Relaxed surfaces of MnTe2O5 (P42/nbc)

Miller indices refer to the conventional cell with roughly a = 8.8 Å, c = 13.0 Å. A slab's termination, or an adsorbate's site, needn't be the most stable one. Unless it was free, the lattice is the bulk crystal's, which may come from another functional.

A (110) slab (16 Mn, 80 O and 32 Te atoms), relaxed in r2SCAN+U with the first 38 atoms held:
128
Lattice="12.4651 0 0 0 12.9671 0 0 0 28.6024" pbc="T T F"
O 1.743 4.275 6.177
O 7.97 8.7 6.176
O 10.581 0.761 6.394
O 4.332 12.201 6.401
O 11.483 3.438 6.582
O 5.244 9.528 6.583
Te 12.139 1.579 6.706
Te 0.183 4.986 6.699
Te 6.413 7.982 6.699
Te 5.895 11.387 6.704
O 12.06 1.61 8.611
O 0.45 4.927 8.586
O 6.683 8.041 8.585
O 5.829 11.357 8.609
O 2.188 0.622 9.316
Te 9.185 1.518 9.297
Te 3.28 4.966 9.297
O 10.277 5.861 9.316
O 4.045 7.106 9.316
Te 9.512 8.001 9.297
Te 2.953 11.449 9.297
O 8.42 12.345 9.316
O 4.814 1.744 9.514
O 7.651 4.74 9.514
O 1.419 8.227 9.514
O 11.046 11.223 9.514
Mn 0 0 9.935
Mn 6.233 0 9.935
Mn 0 3.242 9.935
O 2.447 3.242 9.935
Mn 6.233 3.242 9.935
O 10.018 3.242 9.935
Mn 0 6.484 9.935
Mn 6.233 6.484 9.935
Mn 0 9.725 9.935
O 3.785 9.725 9.935
Mn 6.233 9.725 9.935
O 8.68 9.725 9.935
O 4.901 4.763 10.239
O 11.133 8.204 10.239
O 7.569 1.723 10.255
O 1.336 11.245 10.255
O 10.224 0.641 10.612
Te 3.274 1.514 10.561
Te 9.195 4.961 10.564
O 2.25 5.843 10.616
O 8.482 7.125 10.616
Te 2.963 8.005 10.564
Te 9.506 11.453 10.561
O 3.992 12.327 10.611
O 0.397 1.727 11.345
O 12.068 4.752 11.336
O 5.835 8.215 11.336
O 6.63 11.239 11.345
O 5.607 0.625 12.149
O 6.852 5.862 12.139
O 0.618 7.106 12.138
O 11.839 12.342 12.15
O 6.231 3.243 12.376
O 12.463 9.724 12.374
Te 11.807 1.474 12.87
Te 0.654 4.997 12.868
Te 6.887 7.97 12.868
Te 5.575 11.493 12.87
Te 5.591 4.952 13.239
Te 11.823 8.014 13.238
Te 6.872 1.528 13.253
Te 0.639 11.439 13.252
O 0 3.24 13.682
O 6.232 9.727 13.683
O 0.606 0.609 13.985
O 11.855 5.865 13.979
O 5.624 7.103 13.981
O 6.839 12.359 13.987
O 5.84 1.783 14.789
O 6.621 4.714 14.781
O 0.389 8.253 14.779
O 12.074 11.183 14.789
O 8.444 0.617 15.584
Te 2.966 1.494 15.64
Te 9.474 4.973 15.636
O 4 5.854 15.558
O 10.231 7.114 15.558
Te 3.243 7.994 15.634
Te 9.201 11.471 15.641
O 2.213 12.351 15.578
O 11.068 1.704 15.891
Mn 12.456 3.238 15.877
O 1.391 4.766 15.905
O 7.624 8.201 15.909
Mn 6.225 9.73 15.878
O 4.836 11.263 15.895
Mn 6.237 0.004 16.144
Mn 6.22 6.499 16.107
Mn 12.452 6.47 16.105
Mn 0.004 12.963 16.142
O 3.804 3.244 16.237
O 8.654 3.224 16.199
O 2.421 9.744 16.197
O 10.037 9.724 16.236
Mn 6.245 3.257 16.323
Mn 0.02 9.71 16.323
O 1.358 1.769 16.57
O 11.088 4.717 16.574
O 4.854 8.251 16.575
O 7.592 11.198 16.571
O 4.027 0.585 16.922
Te 9.473 1.507 16.903
Te 3.002 4.955 16.889
O 8.422 5.879 16.924
O 2.185 7.092 16.917
Te 9.237 8.011 16.891
Te 3.237 11.46 16.902
O 10.264 12.382 16.921
O 6.637 1.573 17.537
O 5.77 4.97 17.541
O 12.001 8 17.54
O 0.418 11.396 17.534
Te 6.554 1.601 19.446
Te 6.154 5.04 19.413
Te 12.404 7.917 19.408
Te 0.32 11.364 19.443
O 7.265 3.446 19.467
O 1.037 9.521 19.461
O 8.088 0.751 19.785
O 1.85 12.215 19.798
O 4.612 4.369 20.029
O 10.862 8.565 20.048

A (110) slab with OH added as an adsorbate (1 H, 16 Mn, 81 O and 32 Te atoms, net moment 1 μB), relaxed in r2SCAN+U with the first 38 atoms held:
130
Lattice="12.4651 0 0 0 12.9671 0 0 0 28.6024" pbc="T T F"
O 1.743 4.275 6.177
O 7.97 8.7 6.176
O 10.581 0.761 6.394
O 4.332 12.201 6.401
O 11.483 3.438 6.582
O 5.244 9.528 6.583
Te 12.139 1.579 6.706
Te 0.183 4.986 6.699
Te 6.413 7.982 6.699
Te 5.895 11.387 6.704
O 12.06 1.61 8.611
O 0.45 4.927 8.586
O 6.683 8.041 8.585
O 5.829 11.357 8.609
O 2.188 0.622 9.316
Te 9.185 1.518 9.297
Te 3.28 4.966 9.297
O 10.277 5.861 9.316
O 4.045 7.106 9.316
Te 9.512 8.001 9.297
Te 2.953 11.449 9.297
O 8.42 12.345 9.316
O 4.814 1.744 9.514
O 7.651 4.74 9.514
O 1.419 8.227 9.514
O 11.046 11.223 9.514
Mn 0 0 9.935
Mn 6.233 0 9.935
Mn 0 3.242 9.935
O 2.447 3.242 9.935
Mn 6.233 3.242 9.935
O 10.018 3.242 9.935
Mn 0 6.484 9.935
Mn 6.233 6.484 9.935
Mn 0 9.725 9.935
O 3.785 9.725 9.935
Mn 6.233 9.725 9.935
O 8.68 9.725 9.935
O 7.567 1.723 10.25
O 4.9 4.764 10.242
O 11.131 8.202 10.243
O 1.339 11.245 10.258
O 10.219 0.641 10.615
Te 3.273 1.513 10.56
Te 9.196 4.961 10.563
O 2.252 5.841 10.618
O 8.479 7.127 10.615
Te 2.962 8.007 10.563
Te 9.507 11.454 10.562
O 3.996 12.328 10.612
O 0.389 1.727 11.334
O 12.061 4.748 11.326
O 5.826 8.247 11.359
O 6.64 11.224 11.368
O 6.833 5.874 12.115
O 0.604 7.093 12.129
O 11.833 12.328 12.118
O 5.637 0.617 12.164
O 0.002 9.705 12.341
O 6.216 3.241 12.371
Te 11.796 1.465 12.858
Te 0.63 5 12.864
Te 6.873 7.979 12.886
Te 5.617 11.516 12.907
Te 5.569 4.947 13.19
Te 11.792 8.015 13.199
Te 0.646 11.432 13.206
Te 6.853 1.528 13.32
O 12.462 3.227 13.671
O 6.252 9.739 13.759
O 0.639 0.587 13.92
O 11.791 5.85 13.941
O 5.598 7.104 13.969
O 6.897 12.392 14.004
O 12.065 11.177 14.739
O 5.76 1.788 14.8
O 6.588 4.726 14.751
O 0.356 8.222 14.754
Te 2.921 1.489 15.534
O 3.948 5.879 15.535
O 10.12 7.177 15.461
O 2.243 12.285 15.454
Te 3.192 7.999 15.565
O 11.017 1.588 15.703
Te 9.335 4.869 15.653
Te 9.158 11.555 15.685
Mn 12.368 3.203 15.838
O 1.285 4.806 15.927
O 4.901 11.158 15.93
O 8.322 0.577 15.955
Mn 12.301 6.438 16.043
O 7.479 8.307 15.958
Mn 6.19 9.736 15.961
Mn 12.459 12.962 16.044
O 3.691 3.264 16.122
Mn 6.178 6.485 16.101
O 2.398 9.732 16.136
O 9.988 9.768 16.173
O 8.585 3.192 16.316
Mn 6.08 3.358 16.293
Mn 0.033 9.709 16.262
Mn 6.158 0.071 16.43
O 4.883 8.362 16.42
O 1.317 1.735 16.477
O 7.517 11.03 16.504
O 10.99 4.707 16.552
O 3.943 0.529 16.824
O 8.314 5.938 16.848
Te 9.208 8.058 16.831
Te 2.935 4.974 16.867
O 2.238 7.139 16.942
Te 3.213 11.463 16.859
Te 9.593 1.49 17.088
O 10.221 12.343 17.06
O 5.644 5.046 17.538
O 11.935 7.994 17.465
O 0.439 11.416 17.451
O 6.133 1.863 17.578
O 6.086 12.465 18.536
H 6.817 11.866 18.737
O 8.392 0.978 18.929
Te 6.637 1.435 19.317
Te 12.268 7.958 19.35
Te 6.009 4.924 19.446
O 0.934 9.531 19.392
Te 0.282 11.399 19.358
O 7.209 3.45 19.476
O 1.835 12.191 19.742
O 4.456 4.16 19.927
O 10.718 8.668 19.907

A (110) slab with OH added as an adsorbate (1 H, 16 Mn, 81 O and 32 Te atoms, net moment 1 μB), relaxed in r2SCAN+U with the first 38 atoms held:
130
Lattice="12.4651 0 0 0 12.9671 0 0 0 28.6024" pbc="T T F"
O 1.743 4.275 6.177
O 7.97 8.7 6.176
O 10.581 0.761 6.394
O 4.332 12.201 6.401
O 11.483 3.438 6.582
O 5.244 9.528 6.583
Te 12.139 1.579 6.706
Te 0.183 4.986 6.699
Te 6.413 7.982 6.699
Te 5.895 11.387 6.704
O 12.06 1.61 8.611
O 0.45 4.927 8.586
O 6.683 8.041 8.585
O 5.829 11.357 8.609
O 2.188 0.622 9.316
Te 9.185 1.518 9.297
Te 3.28 4.966 9.297
O 10.277 5.861 9.316
O 4.045 7.106 9.316
Te 9.512 8.001 9.297
Te 2.953 11.449 9.297
O 8.42 12.345 9.316
O 4.814 1.744 9.514
O 7.651 4.74 9.514
O 1.419 8.227 9.514
O 11.046 11.223 9.514
Mn 0 0 9.935
Mn 6.233 0 9.935
Mn 0 3.242 9.935
O 2.447 3.242 9.935
Mn 6.233 3.242 9.935
O 10.018 3.242 9.935
Mn 0 6.484 9.935
Mn 6.233 6.484 9.935
Mn 0 9.725 9.935
O 3.785 9.725 9.935
Mn 6.233 9.725 9.935
O 8.68 9.725 9.935
O 11.132 8.204 10.234
O 7.568 1.72 10.262
O 4.898 4.764 10.255
O 1.338 11.243 10.252
O 10.219 0.64 10.61
Te 3.27 1.514 10.561
Te 9.198 4.961 10.564
O 2.252 5.843 10.614
O 8.481 7.123 10.617
Te 2.96 8.006 10.564
Te 9.509 11.455 10.562
O 3.995 12.33 10.612
O 0.391 1.72 11.323
O 12.064 4.757 11.32
O 5.845 8.209 11.345
O 6.617 11.263 11.364
O 0.605 7.103 12.128
O 11.829 12.327 12.116
O 5.59 0.651 12.206
O 6.867 5.836 12.155
O 12.453 9.713 12.345
O 6.234 3.235 12.379
Te 11.791 1.465 12.847
Te 0.636 5.003 12.863
Te 6.893 7.98 12.883
Te 5.57 11.512 12.9
Te 5.556 4.939 13.184
Te 11.801 8.017 13.218
Te 0.632 11.435 13.225
Te 6.893 1.518 13.281
O 12.457 3.23 13.642
O 6.237 9.736 13.688
O 0.621 0.592 13.923
O 11.812 5.856 13.952
O 5.63 7.078 13.974
O 6.824 12.407 14.029
O 12.049 11.181 14.749
O 5.9 1.876 14.839
O 6.537 4.656 14.783
O 0.369 8.247 14.76
Te 2.873 1.462 15.527
O 3.963 5.847 15.517
O 10.214 7.122 15.544
O 2.155 12.309 15.529
Te 3.194 8.009 15.638
O 10.999 1.638 15.654
Te 9.405 4.953 15.657
Te 9.181 11.525 15.699
Mn 12.369 3.211 15.809
O 1.3 4.772 15.842
O 7.597 8.2 15.836
O 4.782 11.258 15.838
O 8.33 0.617 15.856
Mn 6.187 9.739 15.891
O 3.689 3.246 16.029
Mn 6.165 6.534 16.08
Mn 12.385 6.469 16.088
Mn 12.428 12.946 16.085
O 8.569 3.232 16.227
Mn 6.224 3.318 16.178
O 2.385 9.72 16.237
O 10.039 9.749 16.174
Mn 6.16 0.019 16.33
Mn 0.008 9.711 16.299
O 1.284 1.759 16.48
O 11.029 4.68 16.566
O 4.83 8.23 16.567
O 7.61 11.098 16.613
O 3.909 0.588 16.848
Te 2.929 4.919 16.798
Te 9.207 8.045 16.844
O 8.395 5.917 16.935
O 2.15 7.057 16.897
Te 3.214 11.497 16.887
Te 9.571 1.531 16.977
O 10.275 12.41 16.998
O 5.873 4.809 17.347
O 6.187 1.943 17.425
O 11.965 8.005 17.524
O 0.392 11.401 17.501
O 6.021 12.548 18.438
H 6.775 11.964 18.599
O 8.325 0.937 18.945
Te 6.6 1.468 19.236
Te 6.215 4.949 19.278
O 7.315 3.427 19.44
Te 12.279 7.956 19.408
Te 0.206 11.405 19.402
O 0.908 9.556 19.494
O 4.618 4.347 19.828
O 1.716 12.262 19.814
O 10.704 8.613 19.959

A (110) slab with O added as an adsorbate (16 Mn, 81 O and 32 Te atoms, net moment 2 μB), relaxed in r2SCAN+U with the first 38 atoms held:
129
Lattice="12.4651 0 0 0 12.9671 0 0 0 28.6024" pbc="T T F"
O 1.743 4.275 6.177
O 7.97 8.7 6.176
O 10.581 0.761 6.394
O 4.332 12.201 6.401
O 11.483 3.438 6.582
O 5.244 9.528 6.583
Te 12.139 1.579 6.706
Te 0.183 4.986 6.699
Te 6.413 7.982 6.699
Te 5.895 11.387 6.704
O 12.06 1.61 8.611
O 0.45 4.927 8.586
O 6.683 8.041 8.585
O 5.829 11.357 8.609
O 2.188 0.622 9.316
Te 9.185 1.518 9.297
Te 3.28 4.966 9.297
O 10.277 5.861 9.316
O 4.045 7.106 9.316
Te 9.512 8.001 9.297
Te 2.953 11.449 9.297
O 8.42 12.345 9.316
O 4.814 1.744 9.514
O 7.651 4.74 9.514
O 1.419 8.227 9.514
O 11.046 11.223 9.514
Mn 0 0 9.935
Mn 6.233 0 9.935
Mn 0 3.242 9.935
O 2.447 3.242 9.935
Mn 6.233 3.242 9.935
O 10.018 3.242 9.935
Mn 0 6.484 9.935
Mn 6.233 6.484 9.935
Mn 0 9.725 9.935
O 3.785 9.725 9.935
Mn 6.233 9.725 9.935
O 8.68 9.725 9.935
O 4.9 4.763 10.235
O 7.57 1.724 10.251
O 11.13 8.2 10.255
O 1.337 11.249 10.262
O 10.227 0.639 10.613
Te 3.278 1.512 10.562
Te 9.193 4.962 10.564
O 2.248 5.843 10.617
O 8.484 7.125 10.613
Te 2.965 8.006 10.564
Te 9.502 11.452 10.56
O 3.987 12.329 10.61
O 12.069 4.758 11.344
O 5.834 8.214 11.318
O 6.625 11.256 11.32
O 0.385 1.712 11.392
O 5.593 0.652 12.122
O 6.837 5.869 12.122
O 0.636 7.121 12.152
O 11.839 12.322 12.167
O 6.23 3.263 12.34
O 0.033 9.719 12.327
Te 11.782 1.447 12.911
Te 0.645 4.987 12.886
Te 6.876 7.966 12.858
Te 5.566 11.505 12.85
Te 6.876 1.539 13.217
Te 5.575 4.953 13.217
Te 11.794 8.033 13.173
Te 0.661 11.432 13.239
O 6.243 9.745 13.635
O 12.433 3.232 13.696
O 5.583 7.118 13.947
O 6.866 12.39 13.914
O 11.853 5.906 13.973
O 0.533 0.523 14.077
O 12.073 11.04 14.734
O 5.845 1.809 14.754
O 6.621 4.733 14.751
O 0.308 8.329 14.772
O 8.411 0.675 15.526
O 3.98 5.861 15.524
Te 9.087 11.506 15.522
Te 3.006 1.464 15.579
Te 9.432 4.972 15.649
O 10.215 7.141 15.556
O 4.772 11.337 15.613
Te 3.169 8.032 15.652
O 11.066 1.66 15.817
O 1.346 4.798 15.824
O 7.534 8.196 15.83
Mn 6.125 9.755 15.8
O 2.127 12.37 15.759
Mn 12.4 3.276 15.887
O 9.905 9.737 16.038
Mn 6.201 0.028 16.079
O 3.765 3.234 16.089
Mn 6.152 6.502 16.079
Mn 12.391 6.491 16.099
Mn 12.45 9.727 16.115
O 8.659 3.251 16.229
O 2.34 9.754 16.216
Mn 6.374 3.26 16.302
Mn 0.094 0.178 16.377
O 1.373 1.854 16.438
O 7.491 11.215 16.463
O 11.072 4.76 16.578
O 4.793 8.289 16.565
Te 2.967 4.934 16.813
Te 9.15 8.067 16.813
O 4.059 0.588 16.908
Te 9.506 1.416 16.9
O 8.38 5.916 16.908
O 2.161 7.055 16.924
Te 3.337 11.474 16.937
O 10.078 12.359 16.891
O 12.139 8.278 17.33
O 0.039 11.207 17.258
O 6.631 1.558 17.513
O 5.742 4.939 17.494
O 12.228 0.528 18.107
O 2.105 12.173 18.797
Te 0.33 11.814 19.085
Te 12.354 8.221 19.279
Te 6.549 1.577 19.417
Te 6.08 5.018 19.375
O 0.877 9.809 19.449
O 7.211 3.442 19.453
O 10.67 8.689 19.686
O 8.104 0.762 19.75
O 4.531 4.332 19.958

A (110) slab with O added as an adsorbate (16 Mn, 81 O and 32 Te atoms), relaxed in r2SCAN+U with the first 38 atoms held:
129
Lattice="12.4651 0 0 0 12.9671 0 0 0 28.6024" pbc="T T F"
O 1.743 4.275 6.177
O 7.97 8.7 6.176
O 10.581 0.761 6.394
O 4.332 12.201 6.401
O 11.483 3.438 6.582
O 5.244 9.528 6.583
Te 12.139 1.579 6.706
Te 0.183 4.986 6.699
Te 6.413 7.982 6.699
Te 5.895 11.387 6.704
O 12.06 1.61 8.611
O 0.45 4.927 8.586
O 6.683 8.041 8.585
O 5.829 11.357 8.609
O 2.188 0.622 9.316
Te 9.185 1.518 9.297
Te 3.28 4.966 9.297
O 10.277 5.861 9.316
O 4.045 7.106 9.316
Te 9.512 8.001 9.297
Te 2.953 11.449 9.297
O 8.42 12.345 9.316
O 4.814 1.744 9.514
O 7.651 4.74 9.514
O 1.419 8.227 9.514
O 11.046 11.223 9.514
Mn 0 0 9.935
Mn 6.233 0 9.935
Mn 0 3.242 9.935
O 2.447 3.242 9.935
Mn 6.233 3.242 9.935
O 10.018 3.242 9.935
Mn 0 6.484 9.935
Mn 6.233 6.484 9.935
Mn 0 9.725 9.935
O 3.785 9.725 9.935
Mn 6.233 9.725 9.935
O 8.68 9.725 9.935
O 4.9 4.762 10.24
O 11.132 8.205 10.24
O 7.569 1.722 10.255
O 1.336 11.245 10.254
O 10.224 0.64 10.612
Te 3.273 1.514 10.561
Te 9.196 4.961 10.564
O 2.25 5.843 10.616
O 8.482 7.125 10.617
Te 2.962 8.005 10.564
Te 9.506 11.453 10.561
O 3.992 12.327 10.612
O 0.396 1.729 11.346
O 12.066 4.753 11.335
O 5.835 8.213 11.336
O 6.63 11.238 11.343
O 5.61 0.625 12.147
O 6.851 5.86 12.141
O 0.616 7.108 12.137
O 11.84 12.344 12.151
O 6.243 3.243 12.376
O 0.002 9.728 12.374
Te 11.807 1.474 12.871
Te 0.647 4.999 12.87
Te 6.887 7.966 12.867
Te 5.578 11.491 12.87
Te 6.882 1.522 13.246
Te 5.598 4.945 13.244
Te 11.823 8.02 13.237
Te 0.643 11.443 13.253
O 12.458 3.242 13.684
O 6.237 9.727 13.682
O 0.609 0.612 13.985
O 11.846 5.868 13.976
O 5.622 7.102 13.98
O 6.848 12.358 13.979
O 5.855 1.781 14.785
O 6.632 4.718 14.787
O 0.391 8.254 14.778
O 12.079 11.188 14.791
O 8.462 0.62 15.575
Te 2.989 1.52 15.647
O 4.022 5.86 15.599
O 10.236 7.113 15.574
Te 3.248 7.997 15.645
Te 9.212 11.472 15.634
O 2.218 12.352 15.582
Te 9.479 4.975 15.661
O 11.08 1.703 15.915
Mn 12.464 3.243 15.878
O 1.394 4.781 15.883
O 7.627 8.194 15.917
Mn 6.232 9.731 15.875
O 4.842 11.267 15.886
Mn 0.027 0.005 16.144
Mn 6.208 6.502 16.099
Mn 12.447 6.476 16.103
Mn 6.247 12.965 16.134
O 8.662 3.226 16.232
O 3.815 3.252 16.245
O 2.426 9.74 16.205
O 10.042 9.723 16.228
Mn 6.293 3.238 16.324
Mn 0.029 9.714 16.324
O 1.373 1.783 16.57
O 11.098 4.718 16.587
O 4.864 8.261 16.574
O 7.6 11.198 16.559
O 4.038 0.589 16.927
Te 9.48 1.491 16.916
Te 2.983 4.975 16.909
O 2.19 7.082 16.928
Te 9.241 8.018 16.901
Te 3.247 11.469 16.9
O 10.261 12.378 16.929
O 8.437 5.882 16.957
O 6.669 1.55 17.531
O 5.828 4.932 17.544
O 12.021 8.008 17.542
O 0.411 11.404 17.535
Te 6.494 1.55 19.437
Te 6.169 5.188 19.371
Te 0 7.923 19.402
O 1.085 9.536 19.441
Te 0.348 11.369 19.444
O 7.037 3.418 19.57
O 4.306 5.974 19.58
O 8.051 0.772 19.837
O 1.875 12.241 19.766
O 4.525 4.54 20.106
O 10.931 8.563 20.071

A (110) slab with O added as an adsorbate (16 Mn, 81 O and 32 Te atoms), relaxed in r2SCAN+U with the first 38 atoms held:
129
Lattice="12.4651 0 0 0 12.9671 0 0 0 28.6024" pbc="T T F"
O 1.743 4.275 6.177
O 7.97 8.7 6.176
O 10.581 0.761 6.394
O 4.332 12.201 6.401
O 11.483 3.438 6.582
O 5.244 9.528 6.583
Te 12.139 1.579 6.706
Te 0.183 4.986 6.699
Te 6.413 7.982 6.699
Te 5.895 11.387 6.704
O 12.06 1.61 8.611
O 0.45 4.927 8.586
O 6.683 8.041 8.585
O 5.829 11.357 8.609
O 2.188 0.622 9.316
Te 9.185 1.518 9.297
Te 3.28 4.966 9.297
O 10.277 5.861 9.316
O 4.045 7.106 9.316
Te 9.512 8.001 9.297
Te 2.953 11.449 9.297
O 8.42 12.345 9.316
O 4.814 1.744 9.514
O 7.651 4.74 9.514
O 1.419 8.227 9.514
O 11.046 11.223 9.514
Mn 0 0 9.935
Mn 6.233 0 9.935
Mn 0 3.242 9.935
O 2.447 3.242 9.935
Mn 6.233 3.242 9.935
O 10.018 3.242 9.935
Mn 0 6.484 9.935
Mn 6.233 6.484 9.935
Mn 0 9.725 9.935
O 3.785 9.725 9.935
Mn 6.233 9.725 9.935
O 8.68 9.725 9.935
O 4.901 4.766 10.238
O 11.133 8.208 10.242
O 7.571 1.724 10.257
O 1.333 11.241 10.252
O 10.225 0.638 10.613
Te 3.275 1.512 10.562
Te 9.196 4.959 10.563
O 2.25 5.845 10.616
O 8.483 7.126 10.618
Te 2.962 8.005 10.564
Te 9.505 11.453 10.561
O 3.988 12.324 10.613
O 0.391 1.732 11.333
O 12.066 4.75 11.345
O 5.842 8.218 11.346
O 6.639 11.214 11.339
O 5.613 0.61 12.109
O 6.843 5.851 12.125
O 0.604 7.128 12.133
O 11.856 12.355 12.192
O 6.193 3.24 12.334
O 12.402 9.767 12.468
Te 11.844 1.467 12.883
Te 0.643 4.998 12.885
Te 6.898 7.941 12.866
Te 5.596 11.466 12.871
Te 6.872 1.526 13.201
Te 5.558 4.943 13.202
Te 11.795 8.031 13.217
Te 0.63 11.511 13.369
O 0.009 3.235 13.701
O 6.286 9.715 13.706
O 0.723 0.623 13.935
O 6.894 12.366 13.911
O 11.835 5.858 13.979
O 5.619 7.087 13.968
O 5.82 1.746 14.728
O 6.578 4.676 14.746
O 0.361 8.228 14.778
O 12.032 11.339 14.909
O 8.382 0.588 15.536
O 10.087 7.108 15.45
Te 9.122 11.455 15.499
Te 2.94 1.35 15.639
Te 9.429 4.958 15.569
O 4.007 5.883 15.573
Te 3.157 8.047 15.654
O 4.941 11.157 15.726
O 2.209 12.297 15.817
O 11.062 1.552 15.903
Mn 12.434 3.175 15.899
O 1.375 4.754 15.867
Mn 6.162 9.735 15.895
O 7.445 8.273 15.977
O 9.908 9.679 16.018
Mn 6.203 0.001 16.055
O 3.82 3.211 16.135
O 8.675 3.18 16.131
Mn 12.422 6.416 16.11
Mn 6.182 6.45 16.079
Mn 6.131 3.225 16.268
Mn 0.068 9.597 16.288
O 2.345 9.735 16.316
O 7.472 11.087 16.383
O 1.402 1.82 16.543
O 11.044 4.708 16.515
O 4.861 8.385 16.476
Mn 12.184 12.86 16.529
Te 3.004 4.887 16.839
O 8.324 5.872 16.82
Te 9.19 8.04 16.827
O 4.117 0.5 16.934
Te 9.402 1.462 16.892
O 2.19 7.093 16.944
O 10.022 12.276 16.927
Te 3.342 11.429 17.09
O 0.006 11.177 17.446
O 6.659 1.562 17.47
O 5.731 4.934 17.531
O 11.892 7.974 17.462
O 12.206 0.462 18.302
O 2.193 12.025 18.786
Te 0.385 11.805 19.224
Te 6.486 1.567 19.377
O 7.246 3.394 19.439
Te 6.132 4.985 19.401
Te 12.049 8.184 19.399
O 0.725 9.684 19.444
O 10.414 8.899 19.639
O 7.975 0.664 19.767
O 4.602 4.29 20.024

A (110) slab with O added as an adsorbate (16 Mn, 81 O and 32 Te atoms), relaxed in r2SCAN+U with the first 38 atoms held:
129
Lattice="12.4651 0 0 0 12.9671 0 0 0 28.6024" pbc="T T F"
O 1.743 4.275 6.177
O 7.97 8.7 6.176
O 10.581 0.761 6.394
O 4.332 12.201 6.401
O 11.483 3.438 6.582
O 5.244 9.528 6.583
Te 12.139 1.579 6.706
Te 0.183 4.986 6.699
Te 6.413 7.982 6.699
Te 5.895 11.387 6.704
O 12.06 1.61 8.611
O 0.45 4.927 8.586
O 6.683 8.041 8.585
O 5.829 11.357 8.609
O 2.188 0.622 9.316
Te 9.185 1.518 9.297
Te 3.28 4.966 9.297
O 10.277 5.861 9.316
O 4.045 7.106 9.316
Te 9.512 8.001 9.297
Te 2.953 11.449 9.297
O 8.42 12.345 9.316
O 4.814 1.744 9.514
O 7.651 4.74 9.514
O 1.419 8.227 9.514
O 11.046 11.223 9.514
Mn 0 0 9.935
Mn 6.233 0 9.935
Mn 0 3.242 9.935
O 2.447 3.242 9.935
Mn 6.233 3.242 9.935
O 10.018 3.242 9.935
Mn 0 6.484 9.935
Mn 6.233 6.484 9.935
Mn 0 9.725 9.935
O 3.785 9.725 9.935
Mn 6.233 9.725 9.935
O 8.68 9.725 9.935
O 4.898 4.762 10.245
O 11.137 8.205 10.234
O 7.567 1.718 10.254
O 1.334 11.24 10.251
O 10.221 0.641 10.613
Te 3.273 1.513 10.561
Te 9.195 4.964 10.565
O 2.248 5.847 10.614
O 8.483 7.125 10.618
Te 2.962 8.006 10.565
Te 9.508 11.453 10.562
O 3.993 12.324 10.612
O 0.397 1.73 11.305
O 12.078 4.777 11.338
O 5.834 8.218 11.351
O 6.636 11.197 11.366
O 5.617 0.594 12.136
O 6.853 5.842 12.119
O 0.634 7.146 12.186
O 11.834 12.365 12.17
O 6.262 3.215 12.343
O 12.38 9.77 12.474
Te 11.834 1.479 12.847
Te 0.678 5.017 12.864
Te 6.877 7.952 12.884
Te 5.575 11.449 12.883
Te 6.904 1.498 13.205
Te 5.597 4.919 13.21
Te 11.81 8.051 13.276
Te 0.638 11.521 13.333
O 0.041 3.239 13.661
O 6.211 9.687 13.749
O 0.714 0.637 13.891
O 11.897 5.848 14.01
O 5.609 7.047 13.96
O 6.842 12.323 13.976
O 5.907 1.761 14.758
O 6.628 4.674 14.75
O 0.332 8.28 14.854
O 12.064 11.386 14.893
O 2.546 12.291 15.246
Te 3.062 1.418 15.42
O 9.998 7.022 15.351
Te 9.473 4.902 15.521
Te 9.217 11.332 15.547
O 8.438 0.447 15.595
O 4.021 5.882 15.593
Te 3.213 7.963 15.569
O 11.072 1.519 15.751
Mn 0.03 3.142 15.843
O 1.444 4.692 15.899
O 7.486 8.21 15.978
Mn 6.232 9.637 16.007
O 5.004 11.101 16.029
O 8.694 3.069 16.1
O 3.891 3.228 16.118
Mn 0.055 6.364 16.071
Mn 6.245 6.415 16.083
O 10.046 9.587 16.129
O 2.464 9.753 16.098
Mn 6.266 12.933 16.1
Mn 6.333 3.204 16.303
Mn 12.29 0.03 16.351
O 1.484 1.704 16.357
O 7.559 10.976 16.434
O 11.083 4.622 16.455
O 4.888 8.302 16.464
Mn 0.135 9.657 16.507
O 4.135 0.545 16.741
O 8.375 5.734 16.824
Te 3.241 11.463 16.806
Te 9.486 1.404 16.871
Te 3.076 4.83 16.859
O 2.138 7.154 16.869
Te 9.286 7.916 16.859
O 10.196 12.166 16.911
O 0.72 11.585 17.228
O 11.583 7.612 17.435
O 6.699 1.505 17.516
O 5.759 4.902 17.526
O 12.106 0.661 18.105
O 0.364 9.604 18.663
Te 0.218 12.032 19.121
Te 11.986 8.044 19.298
Te 6.615 1.541 19.425
O 7.312 3.392 19.416
Te 6.182 4.972 19.395
O 1.9 12.409 19.606
O 8.157 0.702 19.753
O 10.339 8.601 19.752
O 4.661 4.274 20.03
